Relaxed surfaces of NSe (C2/c)

Miller indices refer to the conventional cell with roughly a = 9.7 Å, b = 9.7 Å, c = 6.5 Å, beta = 104.9°. A slab's termination, or an adsorbate's site, needn't be the most stable one. Unless it was free, the lattice is the bulk crystal's, which may come from another functional.

A (11-1) slab (24 N and 24 Se atoms), relaxed in r2SCAN+rVV10:
48
Lattice="6.8576 0 0 -1.1561 8.4162 0 0 0 27.044" pbc="T T F"
Se 5.12 1.907 6.988
N -0.827 7.527 7.128
N 1.949 7.461 7.103
Se 1.938 5.706 7.387
Se 5.983 5.772 7.405
N -0.285 2.712 7.636
N 3.779 2.819 7.739
Se 0.587 8.323 7.875
Se 5.145 0.135 9.097
N 1.934 5.573 9.172
N 5.999 5.657 9.196
Se -0.242 2.713 9.424
Se 3.846 2.786 9.521
N 6.589 0.95 9.766
N 3.816 1.035 9.891
Se 0.572 6.455 9.922
Se 3.993 5.684 11.959
N 1.933 2.699 12.173
N 6.03 2.802 12.288
Se 1.897 0.949 12.527
Se 5.987 1.044 12.62
N 5.456 6.458 12.629
N 2.66 6.589 12.73
Se 0.615 3.61 12.977
Se 4.009 3.878 14.067
N 1.964 0.899 14.314
N 6.026 1.029 14.415
Se 5.495 6.444 14.424
Se 2.728 6.539 14.517
N 5.452 4.685 14.756
N 2.691 4.789 14.871
Se 0.631 1.804 15.085
Se 4.052 1.033 17.122
N 0.808 6.452 17.153
N 4.893 6.537 17.278
Se 0.778 4.702 17.523
Se 4.866 4.774 17.62
N 5.483 1.831 17.848
N 2.69 1.914 17.872
Se -0.521 7.353 17.947
Se 2.882 7.581 19.169
N 0.845 4.668 19.305
N 4.909 4.775 19.408
Se 5.499 1.715 19.639
Se 2.686 1.782 19.657
N 2.675 0.027 19.941
N 4.295 8.377 19.916
Se -0.496 5.58 20.056

A (100) slab (24 N and 24 Se atoms), relaxed in r2SCAN+rVV10:
48
Lattice="6.3605 0 0 0 9.726 0 0 0 26.9905" pbc="T T F"
N 5.392 2.037 6.955
N 2.211 7.689 6.955
Se 3.943 1.144 7.468
Se 0.763 8.582 7.468
Se 6.172 2.917 8.283
Se 2.992 6.809 8.283
N 4.605 0.057 8.732
N 1.425 9.669 8.732
N 4.881 3.98 8.914
N 1.701 5.746 8.914
Se 3.439 3.083 9.459
Se 0.259 6.643 9.459
Se 5.437 0.945 10.049
Se 2.257 8.781 10.049
N 4.095 1.954 10.676
N 0.915 7.772 10.676
N 0.978 2.866 11.617
N 4.158 6.86 11.617
Se 5.952 3.827 12.23
Se 2.772 5.899 12.23
Se 1.745 1.866 12.881
Se 4.926 7.86 12.881
N 0.386 0.881 13.495
N 0.386 4.815 13.495
N 3.566 4.911 13.495
N 3.566 8.845 13.495
Se 5.388 1.866 14.109
Se 2.207 7.86 14.109
Se 1.181 3.827 14.761
Se 4.361 5.899 14.761
N 6.155 2.866 15.373
N 2.975 6.86 15.373
N 3.038 1.954 16.315
N 6.218 7.772 16.315
Se 1.696 0.945 16.942
Se 4.876 8.781 16.942
Se 3.694 3.083 17.531
Se 0.514 6.643 17.531
N 2.252 3.98 18.077
N 5.432 5.746 18.077
N 2.528 0.057 18.258
N 5.708 9.669 18.258
Se 0.961 2.917 18.707
Se 4.141 6.809 18.707
Se 3.19 1.144 19.522
Se 0.009 8.582 19.522
N 1.741 2.037 20.036
N 4.922 7.689 20.036

A (010) slab (24 N and 24 Se atoms), relaxed in r2SCAN+rVV10:
48
Lattice="6.3605 0 0 2.4078 9.3657 0 0 0 28.462" pbc="T T F"
N 4.77 0 6.887
Se 3.943 1.23 7.854
N 2.794 4.683 7.88
Se 8.005 8.135 7.854
N 5.255 1.91 8.871
Se 1.417 4.141 8.87
Se 4.171 5.225 8.87
N 6.693 7.456 8.871
Se 6.095 0.684 9.862
N 2.123 2.834 9.864
N 3.465 6.532 9.864
Se 5.854 8.681 9.862
N 4.77 0 10.844
Se 3.531 3.385 10.824
Se 2.057 5.98 10.824
N 2.794 4.683 11.815
N 5.974 4.683 11.831
N 1.59 0 12.689
Se 6.745 3.405 12.82
Se 5.204 5.96 12.82
Se 2.96 0.585 13.676
Se 2.628 8.781 13.676
N 5.345 2.822 13.779
N 6.603 6.544 13.779
N 2.219 1.861 14.683
N 3.369 7.505 14.683
Se 4.605 4.098 14.786
Se 7.344 5.268 14.786
Se 0.82 1.277 15.642
Se 4.769 8.088 15.642
N 5.974 4.683 15.773
N 1.59 0 16.632
N 4.77 0 16.647
Se 4.033 1.298 17.638
N 2.794 4.683 17.618
Se 7.916 8.068 17.638
N 5.441 1.849 18.598
Se 1.469 3.998 18.601
Se 4.119 5.367 18.601
N 6.507 7.517 18.598
Se 6.147 0.542 19.592
N 2.309 2.773 19.591
N 3.279 6.593 19.591
Se 5.801 8.823 19.592
N 4.77 0 20.582
Se 3.621 3.452 20.608
Se 1.967 5.913 20.608
N 2.794 4.683 21.575

A (10-1) slab (32 N and 32 Se atoms), relaxed in r2SCAN+rVV10:
64
Lattice="9.726 0 0 0 10.1656 0 0 0 25.6712" pbc="T T F"
Se 7.823 2.988 6.915
Se 6.766 8.071 6.915
N 6.855 1.509 7.112
N 7.734 6.592 7.112
Se 5.747 4.472 8.074
Se 8.842 9.555 8.074
N 4.809 2.979 8.279
N 0.054 8.062 8.279
N 8.751 3.095 8.436
N 5.838 8.178 8.436
Se 5.828 1.542 8.578
Se 8.761 6.625 8.578
N 6.688 4.566 9.599
N 7.901 9.649 9.599
Se 1.94 1.997 9.844
Se 2.923 7.08 9.844
Se 7.694 3.109 9.874
Se 6.896 8.192 9.874
N 2.918 0.523 10.069
N 1.945 5.606 10.069
Se 3.877 3.477 11.134
Se 0.986 8.56 11.134
N 0.914 2.027 11.312
N 3.949 7.11 11.312
N 4.853 1.998 11.377
N 0.01 7.081 11.377
Se 3.855 0.525 11.594
Se 1.008 5.608 11.594
N 2.896 3.503 12.634
N 1.967 8.585 12.634
Se 1.876 2.045 12.816
Se 2.987 7.127 12.816
Se 7.85 0.701 12.855
Se 6.739 5.784 12.855
N 7.759 4.326 13.037
N 6.83 9.409 13.037
Se 5.871 2.221 14.077
Se 8.718 7.303 14.077
N 4.873 0.748 14.294
N 9.716 5.83 14.294
N 8.812 0.719 14.36
N 5.777 5.802 14.36
Se 8.74 4.352 14.537
Se 5.849 9.435 14.537
N 6.808 2.223 15.602
N 7.781 7.306 15.602
Se 7.786 0.749 15.827
Se 2.831 4.72 15.797
Se 6.803 5.832 15.827
Se 2.033 9.803 15.797
N 1.825 3.263 16.072
N 3.038 8.346 16.072
Se 3.898 1.204 17.094
Se 0.965 6.287 17.094
N 3.888 4.734 17.236
N 0.975 9.817 17.236
N 9.672 4.85 17.392
N 4.917 9.933 17.392
Se 0.884 3.357 17.597
Se 3.979 8.439 17.597
N 2.871 1.237 18.559
N 1.992 6.32 18.559
Se 2.96 4.841 18.757
Se 1.903 9.923 18.757

A (130) slab (32 N and 32 Se atoms), relaxed in r2SCAN+rVV10:
64
Lattice="6.3605 0 0 3.6117 14.8664 0 0 0 27.4955" pbc="T T F"
N 5.423 13.501 6.946
N 7.332 8.863 7.558
Se 6.695 14.392 7.816
Se 3.953 13.281 7.916
Se 6.459 10.323 8.047
N 2.323 1.077 8.235
N 7.722 11.324 8.833
Se 8.13 8.024 8.898
Se 0.846 0.882 9.201
N 4.534 12.439 9.382
N 6.783 7.685 10.033
N 2.803 4.695 10.064
Se 8.534 10.504 10.195
Se 5.872 13.311 10.193
Se 5.899 9.149 10.543
N 5.062 14.851 10.632
N 4.685 0.014 10.716
Se 4.182 5.53 10.819
Se 1.42 4.529 11.172
Se 3.925 1.539 11.254
N 3.489 7.102 11.311
N 7.177 10.143 11.298
N 5.334 2.408 11.946
Se 9.099 13.995 12.05
Se 2.07 6.919 12.39
N 2.111 3.636 12.56
N 4.004 10.74 13.05
N 7.727 13.749 13.179
Se 6.108 1.525 13.292
Se 3.524 4.47 13.279
Se 3.38 0.412 13.734
N 5.971 5.999 13.728
N 2.797 6.033 13.768
Se 5.389 11.62 13.762
Se 5.245 7.562 14.216
Se 2.66 10.507 14.203
N 4.653 13.15 14.317
N 4.764 1.292 14.446
N 6.657 8.396 14.936
Se 6.698 5.113 15.105
Se 3.281 12.904 15.446
N 3.434 9.624 15.55
N 1.592 1.889 16.197
N 5.279 4.93 16.184
Se 4.843 10.493 16.241
Se 7.348 7.503 16.324
Se 4.586 6.502 16.676
N 4.083 12.018 16.779
N 7.318 12.047 16.863
Se 2.869 2.883 16.952
Se 6.595 1.528 17.3
Se 6.508 13.587 17.302
N 5.965 7.337 17.431
N 1.985 4.347 17.462
N 7.846 14.46 18.114
Se 7.922 11.15 18.295
Se 6.999 4.008 18.598
N 1.046 0.708 18.663
N 6.445 10.955 19.261
Se 2.31 1.709 19.448
Se 8.427 13.618 19.579
Se 5.685 12.506 19.679
N 1.436 3.169 19.937
N 6.957 13.398 20.55

A (021) slab (24 N and 24 Se atoms), relaxed in r2SCAN+rVV10:
48
Lattice="8.4952 0 0 4.7941 8.9339 0 0 0 25.8286" pbc="T T F"
Se 11.59 5.813 6.948
N 4.259 7.158 6.922
N 8.453 4.522 7.999
Se 6.722 4.914 8.072
N 3.554 4.896 8.405
Se 12.71 8.14 8.405
Se 9.848 7.362 8.499
N 11.018 8.703 8.489
Se 9.05 3.738 9.487
N 6.623 5.986 9.51
N 8 2.298 9.614
Se 6.259 2.679 9.708
Se 3.562 5.908 9.878
N 10.334 6.418 9.941
Se 2.168 0.357 10.891
N 3.267 1.762 10.858
Se 7.226 5.187 10.996
N 6.165 3.759 11.131
N 12.322 8.085 11.902
Se 10.586 8.517 12.014
N 7.519 8.367 12.315
Se 3.205 2.721 12.361
Se 8.88 1.747 12.491
N 9.973 3.165 12.479
N 3.317 5.769 13.349
Se 4.409 7.187 13.337
N 5.771 0.567 13.514
Se 10.085 6.212 13.467
Se 2.704 0.417 13.815
N 0.967 0.849 13.926
N 7.125 5.175 14.698
Se 6.063 3.747 14.832
Se 11.122 8.577 14.938
N 10.022 7.172 14.971
N 2.955 2.516 15.888
Se 9.727 3.026 15.95
Se 7.03 6.255 16.12
N 5.289 6.636 16.214
N 6.667 2.948 16.318
Se 4.239 5.196 16.341
N 2.271 0.231 17.34
Se 3.441 1.572 17.33
Se 0.579 0.794 17.423
N 9.735 4.038 17.423
Se 6.567 4.02 17.757
N 4.836 4.412 17.83
N 9.03 1.776 18.907
Se 1.7 3.121 18.88

A (20-1) slab (24 N and 24 Se atoms), relaxed in r2SCAN+rVV10:
48
Lattice="8.4952 0 0 2.9277 7.9748 0 0 0 28.1942" pbc="T T F"
N 8.93 3.277 6.931
Se 8.201 1.725 7.38
Se 8.823 4.506 8.21
N 7.062 4.646 8.497
N 0.557 1.25 8.872
Se 6.304 3.096 8.924
N 5.364 0.071 9.029
Se 3.624 0.03 9.404
Se 8.955 2.479 10.156
N 7.188 2.631 10.415
Se 9.324 7.671 10.439
N 3.474 1.22 10.735
N 8.743 6.032 10.87
Se 6.994 5.985 11.237
N 3.923 6.246 11.234
Se 3.338 4.627 11.69
Se 4.515 0.817 12.131
N 6.886 7.154 12.593
Se 3.9 7.401 12.603
N 4.406 4.163 13.048
N 10.651 7.397 13.02
N 9.133 2.844 13.363
Se 10.034 5.777 13.456
Se 7.401 2.859 13.8
Se 4.341 5.338 14.394
Se 1.708 2.421 14.738
N 2.61 5.354 14.832
N 7.337 4.034 15.146
N 1.091 0.801 15.174
Se 7.842 0.797 15.591
N 4.856 1.044 15.602
Se 7.227 7.381 16.063
Se 8.404 3.571 16.504
N 7.82 1.952 16.96
Se 4.748 2.212 16.958
N 3 2.166 17.324
N 8.268 6.978 17.459
Se 2.419 0.527 17.755
N 4.554 5.566 17.78
Se 2.788 5.718 18.039
Se 5.191 0.193 18.79
N 3.451 0.152 19.165
Se 5.439 5.102 19.27
N 2.69 6.948 19.322
N 4.68 3.552 19.698
Se 2.92 3.692 19.984
Se 3.541 6.473 20.814
N 2.812 4.92 21.263

A (11-2) slab (32 N and 32 Se atoms), relaxed in r2SCAN+rVV10:
64
Lattice="6.8576 0 0 -1.1955 14.0181 0 0 0 26.8057" pbc="T T F"
Se 0.238 3.946 7.218
Se 3.086 3.955 7.182
N 0.264 5.723 7.336
N 3.044 5.73 7.302
Se 5.04 8.498 8.226
Se 1.664 6.324 8.278
N 0.293 3.399 8.908
N 3.077 3.403 8.874
N -0.359 9.034 9.1
N 3.705 9.098 9.253
Se 5.077 6.111 9.601
Se 1.884 11.885 9.74
Se 1.696 4.039 9.807
Se -0.928 11.955 9.78
N 1.906 13.643 10.016
N -0.877 13.708 10.069
N -0.329 6.652 10.488
N 3.75 6.684 10.653
Se -0.306 8.424 10.783
Se 3.78 8.454 10.914
Se 1.739 0.208 11.013
Se 5.146 2.344 11.012
N 1.88 11.197 11.391
N -0.913 11.281 11.444
N 6.572 2.844 11.967
N 3.79 2.909 12.033
Se 3.939 13.936 12.31
Se 0.521 11.812 12.375
Se 1.896 5.65 13.133
Se 5.964 5.696 13.186
N 6.561 0.403 13.277
N 3.784 0.447 13.363
N 1.917 7.411 13.442
N 5.998 7.456 13.528
Se 6.596 2.162 13.619
Se 3.805 2.209 13.672
Se 3.986 10.064 14.431
Se 0.567 7.941 14.496
N 1.912 4.949 14.772
N 5.987 5.014 14.838
N 5.419 10.595 15.361
N 2.626 10.679 15.415
Se 0.555 5.514 15.794
Se 3.962 7.65 15.793
Se 0.726 13.422 15.892
Se 4.812 13.453 16.022
N 1.951 1.174 16.152
N 6.031 1.206 16.317
N 5.383 8.168 16.737
N 2.6 8.234 16.79
Se 4.005 3.82 16.999
Se 5.434 9.921 17.026
Se 2.622 9.991 17.066
Se 0.624 1.747 17.205
N 0.801 12.778 17.553
N 4.865 12.842 17.705
N 2.624 4.455 17.932
N 5.409 4.459 17.897
Se 4.037 1.534 18.528
Se -0.534 13.378 18.58
N 2.658 2.128 19.503
N 5.437 2.135 19.47
Se 2.615 3.903 19.623
Se 5.463 3.912 19.588

A (22-1) slab (32 N and 32 Se atoms), relaxed in r2SCAN+rVV10:
64
Lattice="6.8576 0 0 -2.2727 13.1551 0 0 0 27.8802" pbc="T T F"
Se 4.012 6.198 7.021
N 5.434 7.248 7.222
N 2.637 7.308 7.264
N 1.991 3.835 8.186
N 6.07 3.908 8.182
Se 0.627 4.927 8.559
Se -1.381 8.069 8.795
Se 2.66 8.111 8.844
Se 1.975 2.326 9.125
Se 6.022 2.395 9.111
Se 4.038 5.619 9.7
N 5.458 6.684 9.942
N 2.685 6.75 10.009
Se 2.863 11.881 10.227
N 4.334 12.851 10.498
N 1.538 13.032 10.565
N 1.971 2.893 10.821
N 6.035 2.981 10.808
Se 0.609 3.999 11.168
N 0.82 9.225 11.431
N 4.91 9.386 11.499
Se -0.496 10.382 11.812
Se 6.659 0.401 12.144
Se 3.901 0.542 12.22
Se 0.772 7.757 12.45
Se 4.863 7.9 12.499
Se 2.896 11.072 12.864
N 4.351 12.071 13.15
N 1.583 12.229 13.241
Se 4.028 4.16 13.425
N 5.496 5.131 13.726
N 2.7 5.304 13.771
N 0.848 8.419 14.109
N 4.908 8.593 14.155
Se -0.481 9.564 14.455
N 1.964 1.494 14.639
N 6.054 1.652 14.731
Se 0.651 2.651 15.016
Se 5.542 5.823 15.381
Se 2.775 5.966 15.431
Se 1.919 0.027 15.661
Se 6.018 0.167 15.736
Se 4.043 3.341 16.068
N 5.495 4.337 16.381
N 2.727 4.498 16.449
Se 2.938 9.725 16.712
N 4.369 10.742 17.072
N 1.577 10.83 17.059
N 2.009 0.691 17.315
N 6.07 0.872 17.383
Se 0.684 1.842 17.653
N 0.862 6.973 17.871
N 4.946 7.039 17.938
Se -0.491 8.105 18.18
Se 4.382 11.328 18.769
Se 1.572 11.398 18.755
Se 0.887 5.612 19.036
Se 4.928 5.654 19.085
Se 2.92 8.796 19.321
N 4.334 9.815 19.698
N 1.556 9.888 19.694
N 0.91 6.416 20.617
N 4.971 6.475 20.658
Se -0.465 7.525 20.859

A (201) slab (32 N and 32 Se atoms), relaxed in r2SCAN+rVV10:
64
Lattice="10.139 0 0 5.474 8.5343 0 0 0 28.6048" pbc="T T F"
Se 7.265 8.468 6.978
N 6.248 7.06 7.355
N 1.546 1.032 8.358
Se 9.42 7.229 8.377
Se 8.329 0.426 8.464
N 8.348 5.852 8.723
N 6.586 0.563 8.798
Se 6.641 6.334 8.937
N 9.119 8.341 9.743
Se 1.924 0.255 9.917
Se 8.807 2.814 9.877
N 14.403 8.022 9.865
N 7.059 2.936 10.202
Se 12.578 5.552 10.263
Se 6.237 1.361 10.354
N 11.687 4.053 10.615
N 9.395 1.838 11.253
Se 8.542 0.273 11.432
Se 4.667 4.562 11.707
N 12.158 6.581 11.673
N 3.751 3.063 12.022
Se 9.197 6.231 11.968
Se 12.129 3.319 12.175
N 7.422 6.37 12.155
N 4.208 5.614 13.071
Se 12.573 5.81 13.239
Se 4.088 0.112 13.29
N 2.316 0.285 13.457
N 9.651 5.353 13.462
Se 7.833 3.083 13.644
Se 6.943 7.257 13.627
N 6.972 1.523 13.833
N 10.018 7.764 14.772
Se 10.047 2.03 14.978
Se 9.156 6.204 14.961
N 9.2 0.467 15.148
N 7.338 3.933 15.143
Se 7.428 0.641 15.315
Se 4.417 3.477 15.366
N 2.643 3.673 15.533
Se 4.86 5.967 16.43
N 9.568 2.917 16.45
Se 7.792 3.056 16.637
N 13.238 6.224 16.583
N 4.832 2.706 16.932
Se 12.323 4.725 16.897
Se 2.974 0.479 17.173
N 7.595 7.448 17.352
N 5.303 5.234 17.99
Se 4.412 3.735 18.342
Se 10.752 7.926 18.251
N 9.931 6.351 18.403
Se 9.592 0.498 18.688
N 2.587 1.265 18.74
Se 8.183 6.473 18.728
N 7.871 0.946 18.861
Se 10.348 2.952 19.667
N 4.93 0.19 19.807
N 8.641 3.435 19.882
Se 3.187 0.327 20.14
Se 7.57 2.058 20.228
N 5.304 8.255 20.247
N 10.741 2.227 21.249
Se 9.725 0.819 21.627

A (111) slab (24 N and 24 Se atoms), relaxed in r2SCAN+rVV10:
48
Lattice="6.8576 0 0 -1.0772 10.0816 0 0 0 26.1044" pbc="T T F"
Se 5.608 3.538 6.943
N 0.304 4.082 7.623
N 4.388 4.307 7.99
Se 2.557 7.09 8.08
Se -0.259 7.176 8.094
N -0.209 8.938 8.34
N 2.585 8.855 8.311
Se 5.665 1.283 8.68
N 0.349 1.887 9.338
Se 1.215 9.476 9.268
Se 0.469 3.67 9.355
N 4.441 2.095 9.695
Se 4.595 3.874 9.708
N 2.518 6.455 9.747
N -0.247 6.546 9.771
Se 1.167 7.129 10.713
Se 4.593 8.231 11.141
N -0.835 8.866 12.012
N 3.251 8.949 12.086
Se 2.512 1.61 12.298
Se 6.589 1.666 12.358
N 2.551 3.394 12.373
N -0.245 3.454 12.46
Se 4.586 5.992 12.802
Se 1.194 4.089 13.303
N 6.025 6.627 13.644
N 3.229 6.688 13.731
Se -0.808 8.416 13.747
Se 3.268 8.472 13.806
N 2.529 1.132 14.018
N 6.615 1.215 14.093
Se 1.187 1.85 14.963
Se 4.613 2.952 15.391
N 6.027 3.536 16.333
N 3.262 3.626 16.357
Se 1.185 6.208 16.396
N 1.339 7.987 16.41
Se 5.311 6.411 16.75
Se 4.565 0.606 16.837
N 5.431 8.194 16.766
Se 0.115 8.799 17.424
N 5.989 1.144 17.764
N 3.196 1.226 17.794
Se 6.039 2.905 18.01
Se 3.224 2.992 18.024
N 1.393 5.775 18.114
N 5.476 5.999 18.482
Se 0.172 6.543 19.162

A (110) slab (16 N and 16 Se atoms), relaxed in r2SCAN+rVV10:
32
Lattice="6.3605 0 0 1.2039 6.7511 0 0 0 26.1282" pbc="T T F"
N 2.982 3.814 7.021
N 3.543 6.568 7.002
Se 4.282 4.988 7.34
Se 0.88 0.118 7.97
Se 1.536 4.101 8.009
Se 3.985 1.612 9.472
N 2.718 6.744 9.644
N 4.745 0.01 9.698
N 5.385 2.708 9.709
N 2.146 4.04 9.688
Se 3.509 5.168 9.971
Se 6.139 2.534 11.32
Se 6.731 6.582 11.299
Se 3.401 1.733 12.177
N 4.138 0.121 12.396
N 4.778 2.844 12.434
N 1.018 0.134 13.732
N 1.582 4.162 13.694
Se 2.96 5.273 13.952
Se 5.99 0.424 14.829
Se 6.582 4.472 14.809
Se 2.852 1.838 16.158
N 0.412 0.245 16.431
N 4.215 2.966 16.44
N 0.975 4.298 16.419
N 3.643 0.262 16.484
Se 2.375 5.394 16.656
Se 4.824 2.905 18.119
Se 4.277 0.137 18.159
Se 2.078 2.017 18.789
N 2.818 0.438 19.127
N 3.378 3.192 19.107

A (221) slab (32 N and 32 Se atoms), relaxed in r2SCAN+rVV10 with the first 20 atoms held:
64
Lattice="6.8576 0 0 -2.1938 15.3189 0 0 0 25.2755" pbc="T T F"
N -1.924 13.908 10.577
N 2.17 14.035 10.651
N 2.494 1.284 11.867
N 6.588 1.411 11.941
Se 3.48 11.337 12.067
Se -1.887 13.907 12.368
Se 2.199 14.004 12.436
N 1.406 8.683 12.465
Se 1.171 2.239 12.61
N 5.471 8.793 12.562
Se 4.57 3.382 12.666
N 4.934 12.148 12.713
Se 1.348 6.937 12.84
N 2.141 12.258 12.81
Se 5.434 7.034 12.907
Se 0.067 9.603 13.209
N 6.011 4.211 13.335
N 3.247 4.338 13.408
N 1.378 6.906 14.625
N 5.471 7.033 14.698
N 1.511 12.763 7.103
N -1.295 12.887 7.12
Se 4.488 7.34 7.182
Se 1.453 11.006 7.361
Se -1.362 11.127 7.355
N -0.827 8.059 7.707
Se 0.146 13.622 7.859
N 3.253 8.341 7.991
N 1.418 10.851 9.143
N -1.353 10.979 9.144
Se 4.552 5.611 9.436
Se -0.669 8.109 9.487
N 2.526 3.151 9.773
Se 3.448 8.367 9.763
N -0.267 3.245 9.85
N -0.777 6.382 9.93
Se 0.075 11.765 9.892
Se 3.494 13.078 9.913
Se 2.495 1.402 10.084
Se 6.54 1.493 10.142
N 3.313 6.641 10.203
Se 1.175 4.038 10.531
Se 4.566 1.584 14.745
Se 6.059 4.129 15.134
N 0.235 14.3 15.072
Se 3.246 4.22 15.192
N 4.324 14.559 15.346
N 6.008 2.376 15.425
Se 0.053 7.862 15.362
Se 3.472 9.176 15.384
N 3.215 2.471 15.502
Se 0.099 12.574 15.513
Se 1.189 0.011 15.839
Se 4.217 12.832 15.789
N 4.9 9.962 16.132
N 2.13 10.09 16.133
N 0.294 12.6 17.285
Se 3.401 7.319 17.417
N 4.374 12.881 17.569
Se 4.909 9.814 17.921
Se 2.094 9.935 17.914
Se -0.941 13.601 18.093
N 4.842 8.054 18.155
N 2.036 8.178 18.173

A (001) slab (16 N and 16 Se atoms), relaxed in r2SCAN+rVV10:
32
Lattice="6.8576 0 0 -0.0394 6.8575 0 0 0 25.5044" pbc="T T F"
Se 5.99 0.886 7.089
Se 5.994 3.736 7.076
N 0.755 0.918 7.822
N 0.758 3.703 7.81
N 4.879 0.928 8.477
N 4.881 3.709 8.464
Se 0.983 2.315 8.917
Se 5.166 2.324 9.553
Se 3.018 5.752 9.985
Se 0.242 5.736 10.073
N 3.07 0.313 11.072
N 3.063 4.38 11.133
N 0.303 0.296 11.166
N 0.265 4.372 11.236
Se 1.727 0.32 12.252
Se 1.707 4.388 12.29
Se 5.111 2.47 13.214
Se 5.091 6.537 13.252
N 6.553 2.486 14.269
N 6.516 6.561 14.339
N 3.756 2.477 14.371
N 3.748 6.544 14.433
Se 6.576 1.121 15.431
Se 3.8 1.106 15.519
Se 1.652 4.534 15.951
Se 5.835 4.542 16.587
N 1.937 3.149 17.041
N 1.939 5.929 17.027
N 6.06 3.155 17.694
N 6.063 5.939 17.683
Se 0.824 3.122 18.428
Se 0.828 5.971 18.415
